Relaxed surfaces of RbCuSe4 (P212121)

Miller indices refer to the conventional cell with roughly a = 5.5 Å, b = 8.9 Å, c = 13.5 Å. A slab's termination, or an adsorbate's site, needn't be the most stable one. Unless it was free, the lattice is the bulk crystal's, which may come from another functional.

A (001) slab (4 Cu, 4 Rb and 16 Se atoms), relaxed in r2SCAN+rVV10:
24
Lattice="5.5046 0 0 0 8.7575 0 0 0 27.0249" pbc="T T F"
Se 1.917 5.605 7.925
Rb 0.961 0.437 8.167
Se 4.661 3.34 8.827
Se 3.544 7.075 8.924
Se 2.349 3.611 9.217
Cu 5.393 5.603 9.281
Cu 2.615 7.539 11.117
Se 5.06 0.78 11.195
Se 0.788 6.061 11.496
Se 1.883 1.052 11.557
Rb 3.725 3.913 12.336
Se 4.655 7.526 12.484
Se 0.85 3.148 14.541
Rb 1.78 8.292 14.689
Se 4.716 1.683 15.529
Se 3.621 5.43 15.468
Se 0.444 5.159 15.83
Cu 2.89 3.161 15.908
Cu 0.111 1.224 17.744
Se 3.155 7.99 17.808
Se 1.961 2.696 18.101
Se 0.844 7.719 18.198
Rb 4.544 4.816 18.858
Se 3.588 1.227 19.1

A (011) slab (8 Cu, 8 Rb and 32 Se atoms), relaxed in r2SCAN+rVV10:
48
Lattice="5.5046 0 0 0 15.8395 0 0 0 30.9333" pbc="T T F"
Rb 4.45 0.859 8.322
Se 4.6 13.233 8.368
Se 2.299 13.049 8.792
Se 0.879 3.173 9.815
Se 3.147 3.766 9.809
Se 1.811 15.179 9.816
Cu 5.282 14.022 10.55
Se 4.789 6.864 10.617
Rb 3.79 10.586 10.685
Se 0.947 8.413 11.345
Cu 0.176 4.796 11.473
Se 3.497 15.248 11.545
Cu 2.992 7.304 12.123
Se 3.643 3.642 12.164
Se 0.743 12.502 12.156
Rb 0.999 1.443 12.878
Se 2.003 5.233 12.938
Cu 2.553 13.692 13.151
Se 0.517 8.498 13.721
Se 3.701 8.964 13.744
Se 4.605 12.57 13.921
Se 5.015 14.788 14.774
Rb 4.548 5.777 15.192
Se 1.826 14.633 15.258
Se 4.579 2.313 15.675
Rb 1.796 11.169 15.742
Se 2.263 2.158 16.159
Se 1.853 4.376 17.013
Se 0.949 7.983 17.189
Se 3.27 8.448 17.213
Cu 5.306 3.255 17.782
Se 4.755 11.714 17.995
Rb 3.752 15.503 18.055
Se 3.495 4.444 18.777
Cu 0.24 9.643 18.81
Se 0.891 13.305 18.769
Se 0.745 1.699 19.389
Cu 2.928 12.151 19.461
Se 3.699 8.534 19.588
Rb 1.038 6.361 20.249
Se 2.037 10.082 20.317
Cu 2.53 2.925 20.383
Se 4.563 1.767 21.118
Se 0.395 13.181 21.124
Se 3.631 13.774 21.119
Se 5.052 3.898 22.141
Rb 1.698 0.248 22.611
Se 1.848 3.714 22.565

A (013) slab (12 Cu, 12 Rb and 48 Se atoms), relaxed in r2SCAN+rVV10:
72
Lattice="5.5046 0 0 0 29.4013 0 0 0 29.0253" pbc="T T F"
Se 4.673 0.546 8.031
Se 1.904 2.961 8.224
Se 2.387 0.63 8.462
Se 0.88 19.617 9.016
Se 4.755 17.891 9.159
Cu 5.383 2.373 9.424
Se 3.55 3.873 9.748
Se 3.109 14.749 9.878
Rb 0.892 5.969 9.988
Rb 4.335 11.552 10.096
Se 0.841 14.223 10.156
Cu 2.923 18.999 10.206
Cu 0.139 16.451 10.838
Se 3.66 21.191 10.95
Se 0.507 20.772 11.077
Rb 3.841 28.991 11.311
Rb 1.851 24.01 11.4
Se 0.817 1.866 11.62
Se 4.472 8.414 11.842
Cu 2.645 3.354 11.929
Se 1.966 17.518 11.928
Se 3.6 15.756 12.017
Se 1.685 10.805 12.086
Se 2.164 8.416 12.386
Se 5.06 5.081 12.9
Se 0.994 27.291 12.916
Se 4.835 25.546 13.108
Se 4.684 2.717 13.172
Se 1.893 5.201 13.31
Cu 5.162 10.211 13.313
Se 3.36 11.757 13.545
Rb 0.928 14.209 13.649
Rb 4.581 19.014 13.582
Se 3.325 22.355 13.986
Cu 3.02 26.702 14.144
Se 1.012 21.951 14.262
Se 3.764 28.915 14.763
Cu 0.267 24.164 14.882
Se 0.573 28.511 15.04
Rb 1.829 2.451 15.443
Rb 3.681 7.256 15.377
Se 0.607 9.707 15.481
Cu 2.41 11.253 15.712
Se 4.645 16.264 15.715
Se 1.932 18.748 15.853
Se 2.083 25.32 15.918
Se 2.308 16.383 16.125
Se 3.746 23.575 16.109
Se 4.916 13.048 16.639
Se 4.437 10.66 16.94
Se 0.847 5.708 17.008
Se 4.718 3.947 17.097
Cu 5.398 18.11 17.096
Se 1.719 13.05 17.183
Se 3.569 19.599 17.406
Rb 4.604 26.856 17.625
Rb 1.089 21.875 17.715
Se 3.259 0.693 17.948
Se 0.908 0.274 18.076
Cu 2.891 5.014 18.187
Cu 0.171 2.466 18.819
Se 3.593 7.242 18.869
Rb 1.583 9.913 18.929
Rb 3.645 15.495 19.038
Se 0.356 6.715 19.147
Se 0.798 17.591 19.277
Cu 2.63 19.091 19.601
Se 2.003 3.574 19.866
Se 3.632 1.847 20.01
Se 5.139 20.835 20.563
Se 4.656 18.503 20.801
Se 1.921 20.919 20.994

A (012) slab (8 Cu, 8 Rb and 32 Se atoms), relaxed in r2SCAN+rVV10 with the first 22 atoms held:
48
Lattice="5.5046 0 0 0 21.931 0 0 0 28.738" pbc="T T F"
Cu 2.597 1.511 12.243
Se 4.723 16.104 12.231
Se 0.862 17.866 12.355
Se 3.209 12.818 12.575
Se 0.883 12.363 12.7
Se 4.621 6.489 13.22
Se 4.642 0.68 13.335
Se 5.048 3.049 13.476
Cu 2.907 17.046 13.455
Se 2.295 6.494 13.692
Cu 0.155 14.427 13.713
Se 1.89 8.862 13.834
Se 1.869 3.053 13.948
Se 3.636 19.11 14.468
Se 0.457 18.655 14.593
Se 3.615 13.607 14.813
Cu 5.349 8.031 14.925
Se 1.971 15.369 14.937
Se 3.534 9.467 15.493
Rb 1.778 21.881 15.518
Rb 0.974 11.71 16.116
Rb 3.727 4.827 16.323
Se 4.621 21.365 7.937
Se 2.339 21.388 8.394
Se 1.859 1.793 8.534
Cu 5.336 0.996 9.612
Se 3.516 2.43 10.193
Rb 0.895 4.421 10.812
Rb 3.761 19.761 10.998
Se 0.776 0.084 11.669
Rb 4.551 9.701 11.92
Se 0.748 7.104 16.968
Rb 4.418 16.802 16.96
Se 4.752 1.268 17.473
Cu 2.528 8.578 17.509
Se 0.882 3.024 17.637
Se 0.93 19.416 17.945
Se 3.26 19.903 17.855
Se 4.563 7.741 18.574
Cu 2.925 2.173 18.712
Se 5.034 10.119 18.773
Cu 0.205 21.501 18.976
Se 1.835 10.117 19.233
Se 3.645 4.282 19.713
Se 0.409 3.711 19.903
Se 3.664 20.728 20.065
Se 2.031 0.522 20.184
Rb 1.694 6.862 20.562
